Relaxed structures from a DFT study of F on O's site in amorphous In-Ga oxide (In:Ga = 1:2)

They can include metastable forms and reference structures, such as a clean host or a free molecule. Learned potentials proposed many of the starting structures, and made any amorphous part.

A periodic cell (FGa48In24O107, charge +1), relaxed in r2SCAN:
180
Lattice="12.9683 0 0 0 12.9683 0 0 0 12.9683" pbc="T T T"
O 6.539 12.541 0.04
In 8.752 5.836 0.133
O 10.984 10.161 0.142
O 6.92 4.817 0.219
In 10.381 2.972 0.49
O 10.274 7.181 0.538
O 3.524 11.225 0.614
Ga 4.451 2.502 0.711
In 3.712 5.836 0.726
Ga 4.807 12.526 0.672
O 12.173 4.964 0.8
Ga 1.304 11.687 0.798
O 9.231 11.954 0.94
Ga 8.017 0.388 0.964
O 5.347 8.973 0.99
Ga 0.866 4.198 1.141
O 1.081 9.877 1.081
O 12.452 12.247 1.139
Ga 12.665 1.14 1.203
Ga 7.136 9.551 1.279
O 1.682 0.383 1.442
O 6.089 2.21 1.6
Ga 7.139 3.738 1.625
Ga 11.706 6.596 1.567
O 9.032 4.119 1.689
Ga 11.057 11.172 1.729
O 10.913 1.544 1.844
F 7.784 6.936 1.804
O 3.042 7.542 1.875
O 0.492 2.675 2.107
O 3.311 2.563 2.154
O 2.056 5.133 2.175
O 4.879 5.264 2.354
O 6.536 10.996 2.394
O 4.542 0.044 2.473
Ga 4.37 8.576 2.543
O 8.502 9.308 2.54
O 0.05 7.319 2.601
Ga 2.827 0.893 2.746
O 7.986 0.564 2.842
Ga 0.444 9.305 2.804
O 11.622 9.707 2.903
O 10.425 6.311 3.034
Ga 1.785 6.808 3.156
Ga 8.962 7.682 3.242
O 7.023 4.204 3.412
In 8.368 11.415 3.352
O 10.424 11.88 3.395
Ga 5.116 11.504 3.465
In 3.517 4.14 3.589
Ga 6.131 5.914 3.638
O 1.157 10.99 3.6
In 10.271 1.042 3.721
In 6.13 1.414 3.667
O 5.549 7.771 3.72
O 4.027 10.072 3.678
In 9.081 4.593 3.775
Ga 0.26 2.672 3.958
O 1.684 8.504 4
O 12.45 1.039 4.199
O 7.96 6.467 4.328
O 2.478 0.485 4.502
O 9.932 2.929 4.53
O 12.392 4.158 4.59
O 2.451 5.728 4.641
O 4.419 2.46 4.671
Ga 11.252 6.611 4.701
Ga 2.307 10.056 4.8
O 5.835 12.525 4.777
O 10.015 8.054 4.918
In 10.946 10.103 4.884
O 1.829 3.126 4.993
O 5.057 5.263 5.039
In 0.611 12.486 4.977
O 8.883 10.587 5.186
O 7.091 2.238 5.308
O 12.915 6.564 5.325
O 9.544 0.436 5.643
Ga 0.876 4.886 5.606
In 5.288 8.618 5.598
Ga 2.987 1.736 5.84
O 10.143 5.522 5.784
In 5.652 3.534 6.039
Ga 8.751 6.843 6.147
O 3.333 9.17 6.081
O 12.482 9.201 6.083
Ga 3.605 5.957 6.24
In 10.949 3.548 6.284
O 1.548 11.13 6.293
O 11.863 11.732 6.274
O 7.423 8.209 6.428
Ga 8.272 1.5 6.456
Ga 7.864 9.994 6.531
O 6.059 10.351 6.53
Ga 0.486 7.703 6.683
Ga 10.883 0.215 6.872
In 5.439 12.293 6.877
O 11.874 1.759 6.987
O 1.872 6.344 7.013
O 4.794 7.158 7.005
O 4.359 1.103 7.128
O 3.793 4.273 7.088
O 1.689 1.119 7.221
O 0.096 4.095 7.219
O 7.667 5.724 7.204
O 9.162 2.836 7.341
Ga 0.023 10.53 7.396
O 7.324 0.271 7.519
Ga 2.954 9.709 7.78
Ga 0.414 2.301 8.03
O 6.133 3.226 8.023
O 9.62 7.696 8.007
O 3.658 11.421 7.956
O 1.243 8.982 8.082
O 8.745 10.497 8.067
O 12.5 6.876 8.161
In 6.54 7.214 8.174
Ga 2.341 12.69 8.352
In 8.005 4.139 8.473
O 10.009 12.912 8.484
Ga 4.595 4.499 8.734
In 1.137 5.306 8.716
Ga 10.78 6.526 8.805
Ga 9.984 9.349 8.805
O 11.776 9.708 8.758
Ga 8.225 12.173 8.761
O 10.048 4.872 8.948
O 0.779 11.709 8.881
In 5.105 1.546 9.094
O 3.972 8.958 9.18
O 6.208 11.676 9.192
O 1.405 3.286 9.401
O 5.824 5.725 9.377
Ga 0.012 8.326 9.525
O 12.54 1.433 9.61
O 3.113 5.421 9.604
O 6.73 8.751 9.629
Ga 5.386 10.073 9.606
O 3.271 0.468 9.82
Ga 10.895 0.651 9.939
O 4.544 3.239 10.089
O 1.168 6.997 10.299
O 9.805 2.094 10.437
Ga 10.41 3.891 10.446
In 3.322 7.336 10.434
O 7.641 3.808 10.512
O 11.457 7.154 10.463
O 6.537 1.081 10.564
O 12.257 4.174 10.583
O 9.541 9.265 10.635
Ga 0.085 11.442 10.612
O 8.354 12.141 10.655
O 11.34 12.118 10.92
Ga 0.153 2.522 11.002
O 0.155 9.59 11.04
Ga 7.982 2.124 11.135
In 2.841 3.784 11.084
Ga 7.816 8.535 11.132
Ga 6.512 12.229 11.111
In 6.149 5.243 11.364
O 7.821 6.766 11.445
O 5.245 10.695 11.372
Ga 2.608 0.529 11.543
In 12.825 5.823 11.73
O 1.768 2.123 11.824
O 1.395 12.091 11.848
O 4.564 6.578 11.93
O 2.872 8.795 11.96
In 9.588 11.163 11.982
O 9.977 4.473 12.089
In 11.035 8.446 12.062
O 1.614 4.862 12.478
Ga 1.128 8.882 12.514
O 12.163 2.08 12.573
O 7.804 9.706 12.554
O 4.085 0.946 12.659
O 4.264 3.991 12.694
Ga 4.232 9.803 12.668
O 8.485 1.835 12.892
O 12.87 7.562 12.877

A periodic cell (FGa48In24O107, charge +1), relaxed in HSE06:
180
Lattice="12.9683 0 0 0 12.9683 0 0 0 12.9683" pbc="T T T"
O 6.519 12.543 0.024
O 10.979 10.159 0.131
O 6.915 4.825 0.217
In 8.764 5.821 0.154
In 10.323 2.92 0.48
O 10.286 7.167 0.531
O 3.527 11.231 0.585
Ga 4.43 2.505 0.732
In 3.743 5.824 0.746
Ga 4.792 12.535 0.656
O 12.192 4.998 0.79
Ga 1.281 11.701 0.782
O 9.233 11.955 0.91
Ga 7.999 0.363 0.958
O 5.358 8.986 1.002
Ga 0.862 4.216 1.142
O 1.081 9.893 1.065
O 12.439 12.261 1.129
Ga 12.653 1.155 1.197
Ga 7.149 9.56 1.278
O 1.666 0.378 1.458
O 6.067 2.232 1.627
Ga 7.103 3.767 1.642
Ga 11.711 6.601 1.573
O 9.009 4.103 1.689
Ga 11.055 11.177 1.718
F 7.809 6.915 1.821
O 10.907 1.549 1.853
O 3.078 7.523 1.893
O 0.479 2.688 2.099
O 3.301 2.55 2.179
O 2.066 5.134 2.172
O 4.887 5.24 2.377
O 6.555 10.992 2.407
O 4.535 0.031 2.46
O 8.499 9.296 2.548
O 0.07 7.333 2.576
Ga 4.393 8.569 2.554
O 7.962 0.539 2.831
Ga 2.824 0.876 2.751
Ga 0.459 9.308 2.79
O 11.643 9.736 2.912
O 10.431 6.31 3.042
Ga 1.797 6.808 3.152
Ga 8.959 7.676 3.262
O 7.035 4.22 3.426
In 8.376 11.406 3.358
O 10.41 11.886 3.373
Ga 5.122 11.503 3.454
In 3.508 4.129 3.598
O 1.181 10.981 3.585
In 10.279 1.039 3.721
In 6.127 1.405 3.673
Ga 6.125 5.899 3.679
O 5.547 7.754 3.747
O 4.042 10.068 3.669
In 9.083 4.592 3.761
Ga 0.263 2.664 3.95
O 1.69 8.503 3.994
O 12.45 1.034 4.203
O 7.969 6.461 4.35
O 2.456 0.483 4.503
O 9.923 2.93 4.511
O 12.387 4.139 4.597
O 2.444 5.714 4.644
O 4.404 2.448 4.682
Ga 11.242 6.597 4.716
Ga 2.317 10.049 4.795
O 5.794 12.538 4.774
O 10.02 8.046 4.92
In 10.954 10.088 4.881
In 0.602 12.461 4.938
O 1.824 3.119 4.983
O 5.049 5.23 5.059
O 8.905 10.579 5.182
O 7.067 2.226 5.318
O 12.909 6.556 5.325
O 9.557 0.453 5.638
Ga 0.87 4.876 5.596
In 5.299 8.629 5.605
Ga 2.972 1.722 5.84
O 10.142 5.509 5.789
In 5.615 3.494 6.063
O 3.357 9.195 6.081
O 12.476 9.196 6.083
Ga 3.606 5.951 6.244
Ga 8.755 6.835 6.164
In 10.943 3.531 6.257
O 1.534 11.126 6.264
O 11.865 11.734 6.258
Ga 8.267 1.493 6.449
O 7.433 8.208 6.445
Ga 7.883 9.988 6.527
O 6.088 10.365 6.483
Ga 0.479 7.699 6.683
Ga 10.895 0.22 6.864
In 5.442 12.288 6.875
O 11.874 1.772 6.991
O 1.883 6.369 7.009
O 4.807 7.159 6.984
O 4.374 1.1 7.136
O 3.791 4.287 7.115
O 1.708 1.151 7.25
O 0.118 4.106 7.212
O 7.689 5.738 7.248
O 9.154 2.84 7.321
Ga 0.03 10.531 7.382
O 7.335 0.245 7.502
Ga 2.961 9.711 7.782
O 3.645 11.431 7.931
Ga 0.414 2.327 8.037
O 6.128 3.238 8.035
O 9.656 7.694 8.002
O 1.246 8.994 8.07
O 8.761 10.488 8.062
O 12.514 6.873 8.168
In 6.53 7.206 8.17
Ga 2.343 12.698 8.355
In 8.014 4.127 8.469
O 10.013 12.921 8.472
In 1.164 5.325 8.7
O 11.787 9.71 8.75
Ga 4.594 4.504 8.758
Ga 10.795 6.521 8.816
Ga 10 9.342 8.804
Ga 8.235 12.162 8.75
O 0.779 11.723 8.868
O 10.038 4.883 8.98
In 5.085 1.552 9.099
O 3.977 8.956 9.184
O 6.213 11.645 9.183
O 1.374 3.329 9.417
O 5.805 5.744 9.392
Ga 0.022 8.336 9.521
O 12.524 1.466 9.611
O 3.114 5.431 9.622
O 6.737 8.723 9.636
Ga 5.404 10.047 9.62
O 3.273 0.456 9.826
Ga 10.89 0.666 9.927
O 4.504 3.226 10.082
O 1.18 7.011 10.291
O 9.789 2.097 10.431
O 6.538 1.065 10.534
O 7.616 3.806 10.497
Ga 10.401 3.894 10.466
O 11.472 7.173 10.462
In 3.328 7.336 10.452
O 12.233 4.191 10.628
O 9.552 9.261 10.634
Ga 0.086 11.454 10.595
O 8.353 12.119 10.641
O 11.341 12.128 10.899
Ga 0.131 2.543 11.013
O 0.182 9.61 11.02
Ga 7.963 2.128 11.124
In 2.83 3.794 11.094
Ga 7.834 8.537 11.133
Ga 6.516 12.218 11.094
In 6.19 5.302 11.365
O 5.265 10.676 11.373
Ga 2.598 0.544 11.538
O 7.843 6.775 11.477
In 12.851 5.844 11.728
O 1.75 2.13 11.804
O 1.382 12.111 11.841
O 4.564 6.57 11.944
O 2.885 8.79 11.97
In 9.602 11.168 11.966
O 9.929 4.428 12.109
In 11.034 8.439 12.069
O 1.603 4.857 12.473
Ga 1.134 8.903 12.496
O 12.134 2.078 12.574
O 7.815 9.7 12.556
O 4.063 0.961 12.668
O 4.228 3.985 12.716
Ga 4.242 9.802 12.672
O 8.461 1.804 12.875
O 12.876 7.587 12.853

A periodic cell (FGa48In24O107, charge -1), relaxed in r2SCAN:
180
Lattice="12.9683 0 0 0 12.9683 0 0 0 12.9683" pbc="T T T"
O 6.573 12.548 0.011
O 8.368 2.044 0.135
In 8.759 5.867 0.129
O 10.965 10.157 0.114
O 6.96 4.741 0.19
O 3.575 11.238 0.421
O 10.322 7.179 0.504
In 10.645 3.184 0.574
Ga 4.434 2.463 0.695
In 3.765 5.862 0.734
O 12.179 4.919 0.846
O 9.348 12.118 0.758
Ga 4.875 12.473 0.763
Ga 1.251 11.634 0.858
Ga 8.007 0.368 0.997
O 5.386 8.943 1.003
Ga 0.908 4.168 1.129
O 1.062 9.82 1.054
Ga 12.656 1.102 1.22
O 12.418 12.22 1.22
Ga 7.133 9.617 1.265
O 1.684 0.34 1.44
Ga 7.399 3.419 1.354
O 6.052 2.107 1.539
Ga 11.718 6.596 1.554
O 9.164 4.229 1.655
F 7.788 6.998 1.702
Ga 10.954 11.164 1.702
O 10.919 1.6 1.846
O 3.076 7.546 1.885
O 3.269 2.516 2.126
O 0.476 2.662 2.109
O 2.075 5.129 2.154
O 6.546 11.147 2.244
O 4.844 5.287 2.421
O 4.571 12.963 2.526
O 0.086 7.303 2.564
Ga 4.444 8.546 2.624
O 8.437 9.295 2.596
Ga 2.883 0.808 2.739
Ga 0.408 9.27 2.798
O 7.986 0.534 2.882
O 11.58 9.679 2.909
O 10.417 6.333 3.022
Ga 1.83 6.821 3.147
O 7.119 3.86 3.209
Ga 8.877 7.628 3.221
O 3.845 10.242 3.332
O 10.263 11.816 3.344
O 1.127 10.962 3.457
In 6.107 1.436 3.63
In 3.462 4.065 3.572
Ga 6.214 5.447 3.619
In 8.201 11.265 3.601
In 10.161 0.981 3.657
In 9.086 4.546 3.742
Ga 5.274 11.343 3.674
Ga 0.204 2.612 3.957
O 1.633 8.478 4.08
O 12.363 0.993 4.187
O 7.813 6.339 4.189
O 2.367 0.461 4.475
O 9.909 2.886 4.507
O 4.315 2.38 4.622
O 12.347 4.115 4.591
O 2.458 5.679 4.622
Ga 2.402 10.089 4.649
Ga 11.2 6.592 4.707
O 6.463 10.236 4.804
O 9.895 7.988 4.919
In 10.9 10.066 4.889
In 0.541 12.395 4.851
O 5.625 12.693 4.875
O 1.769 3.092 4.989
O 5.107 5.029 5.05
In 5.383 8.398 5.111
O 7.038 2.21 5.348
O 12.877 6.521 5.302
O 8.994 10.651 5.411
O 9.564 0.461 5.648
Ga 0.856 4.849 5.573
Ga 2.907 1.652 5.828
O 10.078 5.497 5.76
O 3.628 9.432 5.9
O 12.39 9.144 6.077
O 1.494 11.043 6.138
In 5.45 3.228 6.192
Ga 3.64 5.9 6.189
O 11.877 11.731 6.244
In 10.908 3.533 6.26
Ga 8.803 6.944 6.284
O 7.381 8.227 6.38
Ga 8.255 1.479 6.455
Ga 7.602 10.068 6.47
Ga 0.516 7.705 6.603
Ga 10.945 0.241 6.82
O 4.791 7.193 6.771
In 5.359 12.306 6.918
O 11.893 1.807 6.988
O 1.917 6.383 6.958
O 4.392 1.254 7.131
O 0.144 4.124 7.22
O 3.751 4.285 7.157
O 1.67 1.129 7.253
O 9.146 2.827 7.337
O 7.689 5.838 7.288
Ga 0.045 10.503 7.328
O 7.366 0.21 7.525
O 6.044 10.414 7.487
Ga 3.069 9.709 7.614
O 9.729 7.686 7.933
O 3.509 11.509 7.854
Ga 0.429 2.347 8.039
O 1.309 8.997 7.958
O 8.752 10.478 8.033
O 6.145 3.243 8.125
O 12.566 6.881 8.128
In 6.402 7.328 8.095
In 8.014 4.182 8.428
Ga 2.244 12.708 8.43
O 10.114 12.963 8.465
In 1.241 5.336 8.667
Ga 9.996 9.36 8.742
O 11.809 9.688 8.727
Ga 8.411 12.183 8.665
Ga 4.64 4.455 8.784
Ga 10.856 6.508 8.775
O 10.121 4.851 8.893
O 0.703 11.701 8.86
O 4.029 8.983 9.074
In 5.092 1.386 9.253
O 1.403 3.32 9.429
O 5.764 5.816 9.364
Ga 5.482 10.225 9.365
O 5.684 12.185 9.4
Ga 0.075 8.342 9.454
O 12.564 1.459 9.621
O 3.15 5.417 9.646
O 6.762 8.782 9.593
O 3.108 0.504 9.887
Ga 10.928 0.692 9.966
O 4.532 3.171 10.109
O 1.23 7.036 10.248
Ga 10.402 3.91 10.441
O 11.493 7.133 10.434
In 3.421 7.382 10.373
O 9.819 2.097 10.529
O 7.754 3.944 10.498
O 8.265 12.005 10.513
O 12.248 4.155 10.627
O 9.573 9.243 10.587
Ga 0.061 11.422 10.607
O 6.645 1.236 10.725
O 11.318 12.115 10.896
Ga 0.197 2.535 11.016
O 0.172 9.569 11.012
In 2.863 3.775 11.108
Ga 7.792 8.606 11.102
Ga 6.489 12.319 11.107
Ga 8.017 2.292 11.256
In 6.234 5.353 11.344
O 5.453 10.522 11.29
O 7.829 6.836 11.476
Ga 2.576 0.481 11.657
In 12.876 5.846 11.657
O 1.786 2.13 11.879
O 4.602 6.591 11.932
O 2.924 8.782 11.923
In 9.566 11.152 11.905
O 1.302 12.081 11.892
In 11.064 8.451 12.02
O 9.992 4.508 12.079
O 1.589 4.851 12.461
Ga 1.184 8.859 12.473
O 12.204 2.058 12.582
O 7.916 9.699 12.585
Ga 4.341 9.786 12.588
O 4.102 0.89 12.682
O 4.228 3.997 12.744
O 12.906 7.541 12.841

A periodic cell (FGa48In24O107, charge -1), relaxed in HSE06:
180
Lattice="12.9683 0 0 0 12.9683 0 0 0 12.9683" pbc="T T T"
O 6.553 12.549 0.002
O 8.312 2.039 0.135
In 8.757 5.857 0.136
O 10.946 10.148 0.115
O 6.947 4.745 0.184
O 3.587 11.236 0.397
O 10.339 7.152 0.485
In 10.665 3.213 0.599
Ga 4.406 2.462 0.72
In 3.784 5.848 0.748
O 9.346 12.135 0.727
Ga 4.857 12.486 0.748
Ga 1.225 11.639 0.844
O 12.166 4.907 0.88
Ga 7.99 0.359 0.992
O 5.391 8.947 1.008
O 1.055 9.827 1.038
Ga 0.898 4.176 1.134
Ga 12.633 1.104 1.2
O 12.401 12.226 1.212
Ga 7.379 3.412 1.341
Ga 7.142 9.605 1.267
O 1.672 0.323 1.451
O 6.021 2.114 1.562
Ga 11.713 6.582 1.56
O 9.149 4.228 1.65
F 7.803 7.002 1.694
Ga 10.943 11.167 1.694
O 10.913 1.617 1.851
O 3.096 7.519 1.901
O 0.463 2.653 2.089
O 3.257 2.498 2.158
O 2.063 5.121 2.172
O 6.566 11.131 2.257
O 4.823 5.26 2.439
O 0.085 7.306 2.55
O 4.566 12.948 2.519
Ga 4.454 8.539 2.627
O 8.435 9.273 2.607
Ga 2.876 0.784 2.743
Ga 0.414 9.269 2.788
O 7.967 0.526 2.874
O 11.595 9.71 2.931
O 10.415 6.332 3.031
Ga 1.827 6.812 3.147
O 7.11 3.851 3.2
Ga 8.865 7.611 3.244
O 3.859 10.229 3.348
O 10.232 11.82 3.316
O 1.143 10.946 3.446
In 10.133 0.97 3.636
In 6.097 1.421 3.637
In 3.442 4.05 3.588
Ga 6.195 5.42 3.63
In 8.206 11.232 3.601
In 9.057 4.55 3.718
Ga 5.282 11.337 3.67
Ga 0.182 2.576 3.928
O 1.632 8.47 4.068
O 12.341 0.968 4.192
O 7.797 6.316 4.171
O 2.349 0.445 4.474
O 9.861 2.882 4.464
O 12.31 4.067 4.582
O 4.292 2.37 4.651
O 2.424 5.654 4.652
Ga 11.198 6.565 4.718
Ga 2.407 10.074 4.652
O 6.477 10.243 4.821
In 0.531 12.367 4.815
O 1.745 3.062 4.935
O 9.903 7.965 4.933
In 10.908 10.043 4.901
O 5.591 12.685 4.877
O 5.082 5.003 5.051
In 5.394 8.415 5.111
O 12.877 6.489 5.317
O 7 2.188 5.36
O 9.013 10.641 5.404
Ga 0.831 4.793 5.511
O 9.582 0.49 5.648
Ga 2.891 1.632 5.819
O 10.076 5.479 5.765
O 3.623 9.415 5.91
O 12.403 9.139 6.075
O 1.487 11.045 6.112
In 5.421 3.218 6.208
In 10.85 3.495 6.203
Ga 3.641 5.923 6.197
O 11.884 11.739 6.238
Ga 8.844 6.957 6.334
Ga 8.239 1.467 6.449
O 7.417 8.23 6.396
Ga 7.623 10.066 6.479
Ga 0.531 7.703 6.599
O 4.856 7.182 6.735
Ga 10.97 0.264 6.809
In 5.364 12.307 6.922
O 11.894 1.853 6.989
O 2.005 6.54 7.004
O 4.399 1.244 7.156
O 0.266 4.147 7.193
O 3.739 4.323 7.182
O 1.684 1.161 7.271
O 9.121 2.832 7.314
O 7.732 5.861 7.337
Ga 0.057 10.511 7.322
O 7.381 0.185 7.518
O 6.072 10.435 7.499
Ga 3.073 9.706 7.623
O 3.501 11.512 7.834
O 9.783 7.681 7.943
Ga 0.443 2.388 8.042
O 1.304 9.047 7.972
O 8.789 10.476 8.027
O 6.141 3.29 8.115
O 12.601 6.876 8.133
In 6.416 7.328 8.093
In 8.023 4.179 8.429
Ga 2.247 12.714 8.424
O 10.131 0.016 8.452
In 1.326 5.369 8.612
O 11.821 9.695 8.724
Ga 8.445 12.178 8.654
Ga 4.654 4.461 8.798
Ga 10.898 6.495 8.787
Ga 10.018 9.354 8.755
O 10.13 4.855 8.922
O 0.697 11.73 8.852
O 4.043 8.98 9.076
In 5.063 1.367 9.274
O 5.744 5.85 9.379
Ga 0.1 8.363 9.443
Ga 5.497 10.218 9.367
O 5.654 12.183 9.417
O 1.367 3.377 9.453
O 12.548 1.504 9.616
O 6.782 8.776 9.587
O 3.163 5.422 9.679
O 3.096 0.494 9.893
Ga 10.928 0.711 9.962
O 4.499 3.153 10.089
O 1.262 7.063 10.236
O 11.524 7.155 10.43
In 3.446 7.383 10.385
O 9.801 2.103 10.519
O 7.721 3.947 10.483
Ga 10.399 3.911 10.463
O 8.267 11.984 10.496
O 9.588 9.239 10.596
Ga 0.059 11.432 10.593
O 6.655 1.227 10.702
O 12.223 4.179 10.698
O 11.317 12.127 10.88
Ga 0.181 2.563 11.022
O 0.191 9.588 11.003
In 2.857 3.779 11.112
Ga 7.803 8.617 11.104
Ga 6.5 12.315 11.096
Ga 8.004 2.305 11.256
In 6.263 5.399 11.341
O 5.48 10.498 11.287
O 7.843 6.852 11.497
In 12.94 5.884 11.612
Ga 2.557 0.492 11.657
O 1.77 2.137 11.862
O 4.606 6.579 11.949
O 2.941 8.778 11.928
In 9.573 11.155 11.896
O 1.287 12.094 11.89
In 11.073 8.443 12.029
O 9.922 4.454 12.096
O 1.575 4.846 12.468
Ga 1.196 8.871 12.456
O 12.182 2.058 12.578
O 7.925 9.698 12.59
Ga 4.358 9.786 12.583
O 4.074 0.902 12.692
O 4.183 3.985 12.765
O 12.922 7.548 12.819
